Relaxed structures from a DFT study of these cases:
- Ag in place of one Si atom in the top plane of the Si-terminated NbSi2(10-12) surface
- Ag in place of one Si atom 0.4 Å below the Si-terminated NbSi2(10-12) surface
- Ag in place of one Si atom 1.9 Å below the Si-terminated NbSi2(10-12) surface
- Ag in place of one Si atom 4.1 Å below the Si-terminated NbSi2(10-12) surface

They can include metastable forms, forms that only their symmetry keeps from distorting, and reference structures, such as a clean host or a free molecule. Many lattices were held, and may come from another functional. Learned potentials proposed many of the starting structures, and made any amorphous part.

A slab (1 Ag, 24 Nb and 51 Si atoms), relaxed in rev-vdW-DF2 with the first 24 atoms held:
76
Lattice="9.6135 0 0 0 10.6258 0 0 0 23.9" pbc="T T F"
Si 1.15 6.619 5.537
Si 5.957 6.619 5.537
Si 3.553 10.208 5.5
Si 8.36 10.208 5.5
Si 2.403 2.51 5.987
Si 7.21 2.51 5.987
Si 3.657 5.579 6.362
Si 8.464 5.579 6.362
Nb 1.202 9.098 6.381
Nb 6.008 9.098 6.381
Nb 0 1.47 6.812
Nb 4.807 1.47 6.812
Nb 1.202 4.468 7.243
Nb 6.008 4.468 7.243
Si 3.657 7.987 7.262
Si 8.464 7.987 7.262
Si 2.403 0.43 7.637
Si 7.21 0.43 7.637
Si 3.553 3.358 8.124
Si 8.36 3.358 8.124
Si 1.15 6.947 8.087
Si 5.957 6.947 8.087
Si 0 9.874 8.573
Si 4.807 9.874 8.573
Si 1.252 2.303 8.933
Si 6.061 2.303 8.923
Nb 3.595 5.83 8.971
Nb 8.401 5.832 8.977
Nb 2.39 8.822 9.415
Nb 7.197 8.824 9.413
Nb 3.603 1.201 9.836
Nb 8.407 1.201 9.834
Si 1.243 4.715 9.827
Si 6.051 4.711 9.822
Si 4.796 7.796 10.222
Si 9.602 7.797 10.22
Si 1.137 0.091 10.728
Si 5.941 0.092 10.72
Si 3.552 3.689 10.69
Si 8.359 3.693 10.703
Si 2.39 6.611 11.155
Si 7.191 6.614 11.162
Nb 6.008 2.583 11.535
Nb 1.195 2.583 11.554
Si 3.652 9.691 11.56
Si 8.457 9.693 11.561
Nb 0.001 5.611 11.974
Nb 4.811 5.596 11.965
Si 3.656 1.484 12.439
Si 8.465 1.485 12.442
Nb 1.178 8.561 12.417
Nb 5.994 8.573 12.415
Si 2.396 4.558 12.803
Si 7.193 4.551 12.824
Si 5.974 0.405 13.33
Si 3.538 7.452 13.275
Si 8.331 7.459 13.291
Si 1.16 0.393 13.351
Si 4.773 3.344 13.717
Si 9.609 3.35 13.79
Nb 3.557 9.931 14.137
Nb 8.381 9.938 14.14
Si 6.008 6.446 14.246
Si 1.214 6.464 14.308
Nb 2.389 2.341 14.503
Nb 7.18 2.331 14.518
Nb 3.631 5.298 14.938
Nb 8.43 5.315 14.937
Si 6.006 9.005 15.029
Si 1.223 8.966 15.052
Si 4.864 1.339 15.32
Si 0.024 1.363 15.32
Si 1.187 4.386 15.708
Si 3.914 7.747 15.663
Si 8.785 7.747 15.683
Ag 6.107 4.255 16.312

A slab (1 Ag, 24 Nb and 51 Si atoms), relaxed in rev-vdW-DF2 with the first 24 atoms held:
76
Lattice="9.6135 0 0 0 10.6258 0 0 0 23.9" pbc="T T F"
Si 1.15 6.619 5.537
Si 5.957 6.619 5.537
Si 3.553 10.208 5.5
Si 8.36 10.208 5.5
Si 2.403 2.51 5.987
Si 7.21 2.51 5.987
Si 3.657 5.579 6.362
Si 8.464 5.579 6.362
Nb 1.202 9.098 6.381
Nb 6.008 9.098 6.381
Nb 0 1.47 6.812
Nb 4.807 1.47 6.812
Nb 1.202 4.468 7.243
Nb 6.008 4.468 7.243
Si 3.657 7.987 7.262
Si 8.464 7.987 7.262
Si 2.403 0.43 7.637
Si 7.21 0.43 7.637
Si 3.553 3.358 8.124
Si 8.36 3.358 8.124
Si 1.15 6.947 8.087
Si 5.957 6.947 8.087
Si 0 9.874 8.573
Si 4.807 9.874 8.573
Si 1.251 2.302 8.932
Si 6.061 2.303 8.928
Nb 3.593 5.832 8.975
Nb 8.397 5.833 8.972
Nb 2.392 8.82 9.414
Nb 7.197 8.825 9.412
Nb 3.6 1.199 9.827
Nb 8.412 1.204 9.846
Si 1.242 4.708 9.829
Si 6.051 4.715 9.826
Si 4.796 7.798 10.221
Si 9.601 7.796 10.217
Si 1.149 0.092 10.731
Si 5.94 0.096 10.722
Si 3.551 3.689 10.695
Si 8.36 3.696 10.698
Si 2.384 6.616 11.149
Si 7.191 6.62 11.153
Nb 1.208 2.583 11.558
Nb 6.01 2.586 11.552
Si 3.649 9.69 11.554
Si 8.454 9.68 11.554
Nb 0.001 5.605 11.979
Nb 4.807 5.607 11.964
Si 3.659 1.472 12.426
Nb 1.183 8.567 12.398
Nb 5.996 8.579 12.415
Si 8.462 1.471 12.461
Si 2.385 4.563 12.798
Si 7.188 4.565 12.793
Si 5.962 0.408 13.333
Si 3.529 7.465 13.269
Si 8.349 7.462 13.279
Si 1.148 0.385 13.364
Si 4.775 3.342 13.779
Si 9.6 3.358 13.753
Nb 3.557 9.939 14.131
Nb 8.367 9.925 14.109
Si 1.18 6.468 14.314
Si 5.979 6.48 14.287
Nb 2.417 2.349 14.484
Nb 7.16 2.376 14.485
Nb 3.597 5.32 14.931
Nb 8.399 5.293 14.95
Si 1.206 8.995 15.033
Si 6.029 9.001 15.051
Si 4.855 1.345 15.317
Si 1.18 4.355 15.685
Si 5.955 4.409 15.687
Si 3.952 7.751 15.66
Si 8.711 7.752 15.673
Ag 9.527 1.3 15.809

A slab (1 Ag, 24 Nb and 51 Si atoms), relaxed in rev-vdW-DF2 with the first 24 atoms held:
76
Lattice="9.6135 0 0 0 10.6258 0 0 0 23.9" pbc="T T F"
Si 1.15 6.619 5.537
Si 5.957 6.619 5.537
Si 3.553 10.208 5.5
Si 8.36 10.208 5.5
Si 2.403 2.51 5.987
Si 7.21 2.51 5.987
Si 3.657 5.579 6.362
Si 8.464 5.579 6.362
Nb 1.202 9.098 6.381
Nb 6.008 9.098 6.381
Nb 0 1.47 6.812
Nb 4.807 1.47 6.812
Nb 1.202 4.468 7.243
Nb 6.008 4.468 7.243
Si 3.657 7.987 7.262
Si 8.464 7.987 7.262
Si 2.403 0.43 7.637
Si 7.21 0.43 7.637
Si 3.553 3.358 8.124
Si 8.36 3.358 8.124
Si 1.15 6.947 8.087
Si 5.957 6.947 8.087
Si 0 9.874 8.573
Si 4.807 9.874 8.573
Si 1.251 2.308 8.933
Si 6.054 2.305 8.912
Nb 3.59 5.834 8.977
Nb 8.407 5.832 8.979
Nb 2.387 8.827 9.412
Nb 7.197 8.82 9.414
Nb 3.603 1.201 9.834
Nb 8.403 1.199 9.834
Si 1.249 4.718 9.834
Si 6.047 4.716 9.828
Si 4.79 7.798 10.223
Si 9.602 7.795 10.224
Si 1.134 0.093 10.723
Si 5.934 0.076 10.712
Si 3.576 3.689 10.713
Si 8.36 3.694 10.703
Si 2.383 6.62 11.17
Si 7.195 6.614 11.166
Nb 6.042 2.536 11.478
Nb 1.194 2.593 11.553
Si 3.64 9.698 11.569
Si 8.458 9.695 11.557
Nb 0.005 5.604 11.981
Nb 4.802 5.657 11.959
Si 3.631 1.483 12.428
Si 8.476 1.483 12.446
Nb 1.168 8.566 12.417
Nb 5.985 8.569 12.423
Si 7.151 4.528 12.821
Si 2.437 4.536 12.859
Si 1.171 0.402 13.334
Si 6.025 0.421 13.283
Si 3.506 7.462 13.326
Si 8.327 7.455 13.29
Si 0.007 3.339 13.8
Ag 4.847 3.413 13.8
Nb 8.386 9.935 14.136
Nb 3.565 9.953 14.137
Si 1.169 6.496 14.323
Si 5.955 6.494 14.308
Nb 2.377 2.33 14.537
Nb 7.278 2.324 14.578
Nb 8.392 5.301 14.951
Si 1.205 8.999 15.05
Nb 3.551 5.419 15.082
Si 6.006 9.044 15.055
Si 5.002 1.171 15.318
Si 0.059 1.335 15.311
Si 1.155 4.415 15.702
Si 8.748 7.738 15.681
Si 3.92 7.828 15.721
Si 5.962 4.576 15.825

A slab (1 Ag, 24 Nb and 51 Si atoms), relaxed in rev-vdW-DF2 with the first 24 atoms held:
76
Lattice="9.6135 0 0 0 10.6258 0 0 0 23.9" pbc="T T F"
Si 1.15 6.619 5.537
Si 5.957 6.619 5.537
Si 3.553 10.208 5.5
Si 8.36 10.208 5.5
Si 2.403 2.51 5.987
Si 7.21 2.51 5.987
Si 3.657 5.579 6.362
Si 8.464 5.579 6.362
Nb 1.202 9.098 6.381
Nb 6.008 9.098 6.381
Nb 0 1.47 6.812
Nb 4.807 1.47 6.812
Nb 1.202 4.468 7.243
Nb 6.008 4.468 7.243
Si 3.657 7.987 7.262
Si 8.464 7.987 7.262
Si 2.403 0.43 7.637
Si 7.21 0.43 7.637
Si 3.553 3.358 8.124
Si 8.36 3.358 8.124
Si 1.15 6.947 8.087
Si 5.957 6.947 8.087
Si 0 9.874 8.573
Si 4.807 9.874 8.573
Si 1.248 2.303 8.927
Si 6.048 2.305 8.946
Nb 3.598 5.83 8.975
Nb 8.412 5.832 8.973
Nb 2.392 8.826 9.413
Nb 7.2 8.825 9.415
Nb 3.593 1.187 9.833
Nb 8.402 1.202 9.836
Si 1.244 4.712 9.827
Si 6.062 4.72 9.819
Si 4.798 7.804 10.229
Si 9.598 7.802 10.217
Si 1.133 0.086 10.727
Si 5.944 0.103 10.686
Si 3.595 3.663 10.707
Si 8.349 3.699 10.703
Si 2.383 6.61 11.156
Si 7.197 6.622 11.16
Nb 1.202 2.579 11.542
Nb 6.018 2.57 11.557
Si 3.638 9.71 11.576
Si 8.463 9.702 11.573
Nb 4.806 5.631 11.922
Nb 0.003 5.599 11.974
Si 3.65 1.49 12.438
Si 8.472 1.48 12.448
Nb 1.184 8.56 12.403
Nb 5.999 8.594 12.435
Si 2.475 4.503 12.775
Si 7.132 4.554 12.829
Si 5.939 0.472 13.218
Si 3.544 7.455 13.268
Si 8.35 7.482 13.269
Si 1.189 0.381 13.365
Si 9.601 3.353 13.758
Si 5.972 6.406 14.189
Nb 3.594 9.894 14.16
Nb 8.356 9.956 14.169
Si 1.248 6.483 14.257
Nb 2.389 2.376 14.493
Nb 7.181 2.403 14.496
Nb 3.652 5.214 14.937
Nb 8.448 5.334 14.95
Si 1.202 8.97 15.032
Si 6.006 8.845 15.1
Si 0.028 1.414 15.283
Si 5.543 0.58 15.534
Si 1.186 4.436 15.666
Si 3.925 7.637 15.69
Si 8.657 7.779 15.682
Si 6.145 4.703 15.869
Ag 4.667 2.762 16.172

A slab (1 Ag, 24 Nb and 51 Si atoms), relaxed in rev-vdW-DF2 with the first 24 atoms held:
76
Lattice="9.6135 0 0 0 10.6258 0 0 0 23.9" pbc="T T F"
Si 1.15 6.619 5.537
Si 5.957 6.619 5.537
Si 3.553 10.208 5.5
Si 8.36 10.208 5.5
Si 2.403 2.51 5.987
Si 7.21 2.51 5.987
Si 3.657 5.579 6.362
Si 8.464 5.579 6.362
Nb 1.202 9.098 6.381
Nb 6.008 9.098 6.381
Nb 0 1.47 6.812
Nb 4.807 1.47 6.812
Nb 1.202 4.468 7.243
Nb 6.008 4.468 7.243
Si 3.657 7.987 7.262
Si 8.464 7.987 7.262
Si 2.403 0.43 7.637
Si 7.21 0.43 7.637
Si 3.553 3.358 8.124
Si 8.36 3.358 8.124
Si 1.15 6.947 8.087
Si 5.957 6.947 8.087
Si 0 9.874 8.573
Si 4.807 9.874 8.573
Si 1.258 2.303 8.933
Si 6.057 2.307 8.936
Nb 3.593 5.828 8.969
Nb 8.403 5.837 8.973
Nb 7.168 8.807 9.33
Nb 2.393 8.832 9.407
Nb 3.605 1.2 9.835
Nb 8.411 1.249 9.809
Si 1.238 4.717 9.829
Si 6.061 4.721 9.834
Si 4.796 7.796 10.218
Si 9.602 7.808 10.228
Si 1.124 0.09 10.729
Si 5.995 0.067 10.747
Si 3.559 3.695 10.696
Si 8.363 3.704 10.699
Si 2.386 6.606 11.143
Si 7.194 6.661 11.153
Nb 1.216 2.585 11.552
Nb 6.011 2.584 11.551
Si 3.65 9.695 11.553
Ag 8.395 9.688 11.657
Nb 0 5.609 11.99
Nb 4.81 5.602 11.987
Si 3.661 1.474 12.436
Nb 1.249 8.529 12.439
Si 8.451 1.505 12.451
Nb 5.894 8.52 12.474
Si 2.388 4.556 12.8
Si 7.194 4.563 12.802
Si 1.164 0.368 13.347
Si 3.501 7.426 13.303
Si 8.338 7.528 13.258
Si 6.032 0.363 13.351
Si 4.805 3.34 13.787
Si 9.605 3.342 13.773
Nb 3.557 9.911 14.129
Si 1.166 6.468 14.323
Si 5.987 6.468 14.332
Nb 8.367 9.956 14.399
Nb 2.403 2.353 14.499
Nb 7.199 2.369 14.524
Nb 3.593 5.291 14.954
Nb 8.403 5.283 14.953
Si 1.201 8.929 15.062
Si 5.964 8.96 15.107
Si 4.859 1.302 15.271
Si 0.072 1.367 15.312
Si 1.17 4.376 15.694
Si 5.959 4.389 15.708
Si 3.879 7.741 15.699
Si 8.597 7.696 15.686
